Relaxed structures from a DFT study of ZrCp2Me2 adsorbed on α-cristobalite SiO2(101) with 4.9 single silanols per nm²

They can include metastable forms and reference structures, such as a clean host or a free molecule. Learned potentials proposed many of the starting structures, and made any amorphous part.

A slab (C12H32O64Si32Zr), relaxed in r2SCAN+rVV10 with the first 40 atoms held:
141
Lattice="12.8567 0 0 -2.0524 12.6918 0 0 0 29" pbc="T T F"
H 7.08 2.814 5
H 3.353 5.987 5
H -0.375 9.16 5
H 8.755 12.333 5
H 1.73 0.184 5.474
H 10.859 3.357 5.474
H 7.132 6.53 5.474
H 3.405 9.703 5.474
O 5.86 1.102 6.332
O 2.133 4.275 6.332
O 11.262 7.448 6.332
O 7.535 10.621 6.332
Si 6.589 2.542 6.355
Si 2.862 5.715 6.355
Si -0.866 8.888 6.355
Si 8.264 12.061 6.355
Si 2.254 0.294 6.843
O 9.267 0.518 6.773
Si 11.383 3.467 6.843
O 5.539 3.691 6.773
Si 7.656 6.64 6.843
O 1.812 6.864 6.773
Si 3.929 9.813 6.843
O 10.941 10.037 6.773
O 0 2.816 6.898
O 9.129 5.989 6.898
O 5.402 9.162 6.898
O 1.675 12.335 6.898
Si 5.232 0.017 7.345
O 2.383 1.84 7.29
Si 1.505 3.19 7.345
O 11.512 5.013 7.29
Si 10.634 6.363 7.345
O 7.785 8.186 7.29
Si 6.907 9.536 7.345
O 4.058 11.358 7.29
O 7.806 2.577 7.414
O 4.078 5.75 7.414
O 0.351 8.923 7.414
O 9.48 12.096 7.414
Si 10.775 11.239 7.85
Si 9.107 1.718 7.851
O 10.407 2.677 7.863
Si 5.376 4.891 7.854
O 6.68 5.845 7.864
Si 1.651 8.067 7.853
O 2.954 9.02 7.865
O -0.773 12.187 7.866
O 5.273 0.638 8.833
O 1.554 3.829 8.822
O 10.645 6.988 8.838
O 6.917 10.187 8.816
O 8.933 1.135 9.345
O 10.532 10.677 9.345
O 5.169 4.32 9.351
O 1.461 7.514 9.362
O 0.115 2.124 10.207
Si 4.63 0.387 10.287
Si 0.883 3.549 10.253
O 9.198 5.342 10.283
Si 9.997 6.747 10.295
O 5.512 8.499 10.253
Si 6.267 9.934 10.265
O 1.782 11.667 10.261
O 3.604 1.595 10.607
O -0.155 4.744 10.574
O 5.235 11.121 10.62
O 9.004 7.961 10.665
Si 9.413 1.353 10.877
Si 5.658 4.511 10.885
Si 1.937 7.699 10.899
Si 11.062 10.856 10.863
O -0.326 10.208 10.991
O 10.889 0.745 11.123
O 7.127 3.881 11.089
O 3.417 7.109 11.133
O 9.531 2.92 11.244
O 5.778 6.074 11.275
O -1.651 12.412 11.278
O 5.78 0.401 11.42
Si 12.437 1.107 11.36
O 2.029 3.571 11.393
Si 8.661 4.273 11.385
O 11.179 6.733 11.411
Si 4.969 7.465 11.384
O 2.016 9.25 11.35
O 7.455 9.978 11.356
Si 1.187 10.64 11.361
Si -0.359 5.851 11.734
O 8.365 0.581 11.825
Si 3.357 2.712 11.753
O 4.612 3.728 11.842
O 0.907 6.858 11.83
Si 8.747 9.113 11.777
Si 5.065 12.246 11.785
O 10.051 10.075 11.859
O -0.189 1.829 12.809
O 1.327 11.438 12.772
O 8.789 4.898 12.876
O 5.161 8.15 12.851
H 0.718 1.786 13.146
O 3.01 1.977 13.164
H -0.428 4.154 13.18
O -0.63 5.098 13.154
H 6.069 8.181 13.187
H -0.838 8.496 13.176
O 8.32 8.492 13.211
O 4.939 11.549 13.237
H 3.373 1.09 13.285
H 9.669 4.97 13.261
H 4.761 10.603 13.259
H 1.151 10.941 13.581
H 8.893 7.892 13.709
C -0.376 8.982 14.021
H 1.655 8.071 14.083
H 10.488 6.908 14.338
C 0.936 8.76 14.499
H 10.868 10.337 14.732
C -0.98 9.965 14.839
H 1.361 5.745 15.072
C 10.328 7.214 15.378
H 9.694 8.108 15.41
C 1.141 9.612 15.618
C -0.044 10.36 15.819
H 11.855 4.786 15.863
H 9.816 6.406 15.905
C 0.91 5.901 16.04
H 2.046 9.686 16.202
Zr -0.566 7.901 16.319
C -0.334 5.382 16.462
H -0.209 11.088 16.598
C 1.456 6.652 17.114
H 2.406 7.165 17.108
C -0.563 5.821 17.785
H 10.734 9.733 17.801
C -1.407 8.972 18.131
C 0.544 6.598 18.191
H 11.411 5.622 18.374
H 10.919 8.257 18.767
H -0.667 9.477 18.76
H 0.659 7.085 19.147

A slab (C12H32O64Si32Zr), relaxed in r2SCAN+rVV10 with the first 40 atoms held:
141
Lattice="12.8567 0 0 -2.0524 12.6918 0 0 0 29" pbc="T T F"
H 7.08 2.814 5
H 3.353 5.987 5
H -0.375 9.16 5
H 8.755 12.333 5
H 1.73 0.184 5.474
H 10.859 3.357 5.474
H 7.132 6.53 5.474
H 3.405 9.703 5.474
O 5.86 1.102 6.332
O 2.133 4.275 6.332
O 11.262 7.448 6.332
O 7.535 10.621 6.332
Si 6.589 2.542 6.355
Si 2.862 5.715 6.355
Si -0.866 8.888 6.355
Si 8.264 12.061 6.355
Si 2.254 0.294 6.843
O 9.267 0.518 6.773
Si 11.383 3.467 6.843
O 5.539 3.691 6.773
Si 7.656 6.64 6.843
O 1.812 6.864 6.773
Si 3.929 9.813 6.843
O 10.941 10.037 6.773
O 0 2.816 6.898
O 9.129 5.989 6.898
O 5.402 9.162 6.898
O 1.675 12.335 6.898
Si 5.232 0.017 7.345
O 2.383 1.84 7.29
Si 1.505 3.19 7.345
O 11.512 5.013 7.29
Si 10.634 6.363 7.345
O 7.785 8.186 7.29
Si 6.907 9.536 7.345
O 4.058 11.358 7.29
O 7.806 2.577 7.414
O 4.078 5.75 7.414
O 0.351 8.923 7.414
O 9.48 12.096 7.414
Si 1.649 8.069 7.838
Si 9.103 1.717 7.855
O 10.408 2.671 7.865
Si 5.378 4.895 7.855
O 6.682 5.846 7.864
O 2.955 9.018 7.865
Si 10.781 11.237 7.851
O -0.775 12.196 7.862
O 5.271 0.664 8.82
O 1.507 3.813 8.839
O 10.662 6.983 8.834
O 6.943 10.152 8.836
O 8.892 1.141 9.349
O 1.417 7.489 9.322
O 10.613 10.641 9.341
O 5.182 4.363 9.371
O 9.206 5.3 10.235
O 1.775 11.658 10.202
Si 4.608 0.383 10.255
O 0.065 2.162 10.286
Si 0.857 3.572 10.296
Si 9.993 6.718 10.275
O 5.52 8.464 10.253
Si 6.303 9.885 10.29
O 3.576 1.575 10.602
O 8.98 7.925 10.619
O 5.268 11.081 10.623
O -0.133 4.788 10.671
Si 1.941 7.694 10.831
Si 9.384 1.315 10.884
Si 5.657 4.533 10.909
Si 11.094 10.854 10.873
O 3.396 7.019 11.003
O 10.854 0.691 11.081
O 7.129 3.922 11.13
O -0.284 10.25 11.123
O 2.108 9.251 11.228
O -1.652 12.422 11.233
O 9.493 2.877 11.286
Si 1.264 10.624 11.348
O 5.762 0.389 11.386
Si 12.388 1.084 11.382
O 2.037 3.56 11.409
Si 8.684 4.268 11.378
O 5.735 6.074 11.401
O 11.136 6.713 11.418
Si 4.907 7.465 11.372
O 7.46 9.902 11.417
Si 3.355 2.691 11.749
O 8.345 0.522 11.839
O 4.615 3.704 11.836
Si -0.356 5.937 11.796
O 0.892 6.963 11.809
Si 8.792 9.05 11.777
O 10.05 10.069 11.817
Si 5.027 12.212 11.757
O 8.899 4.964 12.835
O 5.009 8.304 12.753
O 1.51 11.31 12.809
O 12.512 1.69 12.879
H 2.429 11.302 13.116
H 0.541 1.849 13.223
O 3.08 1.974 13.187
H 3.159 5.482 13.197
O 8.587 8.346 13.221
O 4.659 11.498 13.174
H 3.317 1.041 13.259
H 9.733 4.787 13.286
O -0.598 5.321 13.275
H 8.851 7.422 13.296
H 5.03 10.619 13.326
H 4.837 7.948 13.642
H 0.17 5.189 13.842
H 5.406 4.236 13.995
H 2.251 7.862 14.048
H 6.721 6.576 14.125
C 2.707 5.685 14.157
C 2.224 6.938 14.603
C 5.76 4.72 14.892
C 6.45 5.948 14.961
H 2.7 3.68 15.132
C 2.452 4.73 15.18
H 3.919 9.178 15.277
H 5.663 8.837 15.357
C 4.675 8.493 15.669
C 1.697 6.767 15.9
Zr 4.204 6.298 16.076
C 5.601 4.233 16.214
C 1.827 5.403 16.254
C 6.727 6.217 16.324
H 5.112 3.311 16.494
H 1.276 7.544 16.52
H 7.226 7.095 16.704
H 4.654 8.627 16.771
C 6.218 5.15 17.095
H 1.524 4.961 17.19
H 6.268 5.06 18.168
C 3.824 6.408 18.326
H 2.936 7.012 18.535
H 3.668 5.429 18.79
H 4.675 6.871 18.836

A slab (C12H32O64Si32Zr), relaxed in r2SCAN+rVV10 with the first 40 atoms held:
141
Lattice="12.8567 0 0 -2.0524 12.6918 0 0 0 29" pbc="T T F"
H 7.08 2.814 5
H 3.353 5.987 5
H -0.375 9.16 5
H 8.755 12.333 5
H 1.73 0.184 5.474
H 10.859 3.357 5.474
H 7.132 6.53 5.474
H 3.405 9.703 5.474
O 5.86 1.102 6.332
O 2.133 4.275 6.332
O 11.262 7.448 6.332
O 7.535 10.621 6.332
Si 6.589 2.542 6.355
Si 2.862 5.715 6.355
Si -0.866 8.888 6.355
Si 8.264 12.061 6.355
Si 2.254 0.294 6.843
O 9.267 0.518 6.773
Si 11.383 3.467 6.843
O 5.539 3.691 6.773
Si 7.656 6.64 6.843
O 1.812 6.864 6.773
Si 3.929 9.813 6.843
O 10.941 10.037 6.773
O 0 2.816 6.898
O 9.129 5.989 6.898
O 5.402 9.162 6.898
O 1.675 12.335 6.898
Si 5.232 0.017 7.345
O 2.383 1.84 7.29
Si 1.505 3.19 7.345
O 11.512 5.013 7.29
Si 10.634 6.363 7.345
O 7.785 8.186 7.29
Si 6.907 9.536 7.345
O 4.058 11.358 7.29
O 7.806 2.577 7.414
O 4.078 5.75 7.414
O 0.351 8.923 7.414
O 9.48 12.096 7.414
Si 9.109 1.722 7.849
Si 5.378 4.893 7.85
O 10.408 2.678 7.863
O 6.679 5.849 7.862
Si 1.65 8.063 7.851
O 2.951 9.022 7.863
Si 10.778 11.236 7.854
O -0.775 12.191 7.864
O 5.217 0.643 8.836
O 1.518 3.83 8.824
O 10.672 7.021 8.814
O 6.917 10.18 8.825
O 5.2 4.31 9.345
O 1.469 7.462 9.339
O 10.571 10.656 9.348
O 8.942 1.159 9.355
O 9.184 5.38 10.205
Si 9.983 6.79 10.246
Si 4.551 0.443 10.293
O 0.074 2.18 10.27
Si 0.851 3.602 10.27
O 5.419 8.568 10.257
Si 6.247 9.957 10.271
O 1.695 11.732 10.318
O 3.578 1.682 10.64
O -0.173 4.81 10.592
O 8.969 8.002 10.562
O 5.268 11.197 10.614
Si 9.416 1.407 10.883
Si 5.678 4.56 10.872
Si 1.935 7.694 10.874
Si 11.047 10.858 10.884
O 7.146 3.942 11.139
O -0.347 10.224 11.114
O 10.868 0.778 11.18
O 9.537 2.976 11.245
O 5.809 6.134 11.2
O 3.402 7.083 11.15
O 2.054 9.269 11.198
O -1.677 12.426 11.244
O 5.734 0.448 11.4
Si 12.429 1.123 11.399
O 2.009 3.644 11.395
Si 8.69 4.346 11.354
O 11.131 6.795 11.385
Si 4.945 7.487 11.377
O 7.403 9.949 11.4
Si 1.19 10.619 11.392
Si -0.401 5.935 11.739
Si 8.727 9.087 11.746
Si 5.032 12.336 11.736
O 8.332 0.665 11.828
Si 3.346 2.818 11.783
O 4.622 3.814 11.839
O 0.871 6.929 11.825
O 9.988 10.095 11.843
O 8.915 5.047 12.81
O -0.182 1.766 12.875
O 5.176 8.119 12.859
O 1.355 11.177 12.906
O 8.393 8.302 13.132
H 0.722 1.716 13.216
O 3.008 2.179 13.229
H 9.805 4.966 13.182
O -0.759 5.224 13.16
H 8.727 7.402 13.222
H 6.091 8.124 13.173
H 2.253 11.239 13.248
O 4.785 11.628 13.199
H -0.309 4.403 13.383
H 5.384 10.886 13.383
H 3.739 1.771 13.727
H 7.495 11.606 13.729
H 5.891 1.742 13.81
H 8.246 2.565 13.844
H 4.886 0.319 14.179
H 6.703 10.187 14.431
H 10.314 0.973 14.466
C 5.59 1.043 14.597
C 7.042 11.213 14.647
C 8.49 2.191 14.825
C 9.57 1.348 15.15
H 3.943 9.778 15.335
H 5.083 1.609 15.387
H 7.856 11.088 15.368
Zr 5.408 12.656 15.541
C 7.758 2.451 16.01
H 6.875 3.064 16.083
C 4.164 10.486 16.122
H 2.368 11.796 16.146
C 9.493 1.058 16.534
C 3.338 11.548 16.545
H 6.168 9.818 16.825
C 5.34 10.504 16.909
H 10.173 0.427 17.086
C 8.385 1.761 17.065
C 4.014 12.248 17.568
C 5.251 11.588 17.801
H 5.697 0.424 18.092
H 8.068 1.761 18.096
H 5.992 11.867 18.534

A slab (H16O64Si32), relaxed in r2SCAN+rVV10 with the first 40 atoms held:
112
Lattice="12.8567 0 0 -2.0524 12.6918 0 0 0 25" pbc="T T F"
H 7.08 2.814 5
H 3.353 5.987 5
H -0.375 9.16 5
H 8.755 12.333 5
H 1.73 0.184 5.474
H 10.859 3.357 5.474
H 7.132 6.53 5.474
H 3.405 9.703 5.474
O 5.86 1.102 6.332
O 2.133 4.275 6.332
O 11.262 7.448 6.332
O 7.535 10.621 6.332
Si 6.589 2.542 6.355
Si 2.862 5.715 6.355
Si -0.866 8.888 6.355
Si 8.264 12.061 6.355
Si 2.254 0.294 6.843
O 9.267 0.518 6.773
Si 11.383 3.467 6.843
O 5.539 3.691 6.773
Si 7.656 6.64 6.843
O 1.812 6.864 6.773
Si 3.929 9.813 6.843
O 10.941 10.037 6.773
O 0 2.816 6.898
O 9.129 5.989 6.898
O 5.402 9.162 6.898
O 1.675 12.335 6.898
Si 5.232 0.017 7.345
O 2.383 1.84 7.29
Si 1.505 3.19 7.345
O 11.512 5.013 7.29
Si 10.634 6.363 7.345
O 7.785 8.186 7.29
Si 6.907 9.536 7.345
O 4.058 11.358 7.29
O 7.806 2.577 7.414
O 4.078 5.75 7.414
O 0.351 8.923 7.414
O 9.48 12.096 7.414
Si 9.103 1.719 7.845
Si 5.38 4.893 7.85
O 10.41 2.67 7.865
O 6.68 5.849 7.863
Si 1.649 8.065 7.856
O 2.953 9.019 7.864
Si 10.776 11.238 7.852
O -0.774 12.19 7.866
O 5.264 0.639 8.832
O 1.544 3.795 8.843
O 10.676 7.013 8.819
O 6.918 10.178 8.825
O 8.874 1.143 9.333
O 5.212 4.309 9.347
O 1.453 7.503 9.359
O 10.549 10.682 9.352
O 9.268 5.302 10.208
Si 4.622 0.39 10.286
O 0.12 2.127 10.296
Si 0.913 3.54 10.302
Si 10.023 6.734 10.261
O 5.489 8.519 10.264
Si 6.275 9.934 10.283
O 1.758 11.68 10.277
O 3.606 1.605 10.618
O -0.104 4.746 10.64
O 8.982 7.912 10.615
O 5.267 11.139 10.648
Si 9.411 1.329 10.844
Si 5.723 4.536 10.867
Si 1.949 7.688 10.892
Si 11.063 10.827 10.879
O 10.871 0.655 10.984
O -0.317 10.204 11.019
O 7.193 3.916 11.106
O 3.422 7.064 11.088
O 9.578 2.889 11.234
O 5.825 6.1 11.236
Si 8.746 4.269 11.348
O 2.054 9.245 11.311
O -1.678 12.378 11.344
O 5.779 0.4 11.412
Si 12.385 1.064 11.359
O 2.073 3.539 11.432
O 11.187 6.747 11.383
Si 4.959 7.459 11.375
O 7.462 9.932 11.381
Si 1.206 10.615 11.374
O 8.381 0.591 11.839
Si 3.436 2.732 11.766
O 4.683 3.756 11.832
Si -0.353 5.889 11.761
O 0.917 6.884 11.846
Si 8.756 9.043 11.755
O 10.044 10.02 11.841
Si 5.071 12.269 11.799
O 12.504 1.807 12.808
O 8.97 4.953 12.812
O 5.094 8.09 12.862
O 1.396 11.221 12.868
H 1.202 12.152 13.023
H 9.879 4.936 13.143
O 3.292 1.968 13.2
O -0.715 5.181 13.185
H 5.984 8.259 13.195
O 8.409 8.332 13.176
H 8.708 7.426 13.302
O 4.959 11.634 13.279
H -0.308 4.325 13.355
H 4.269 10.984 13.435
H 12.41 1.266 13.595
H 3.91 2.222 13.888
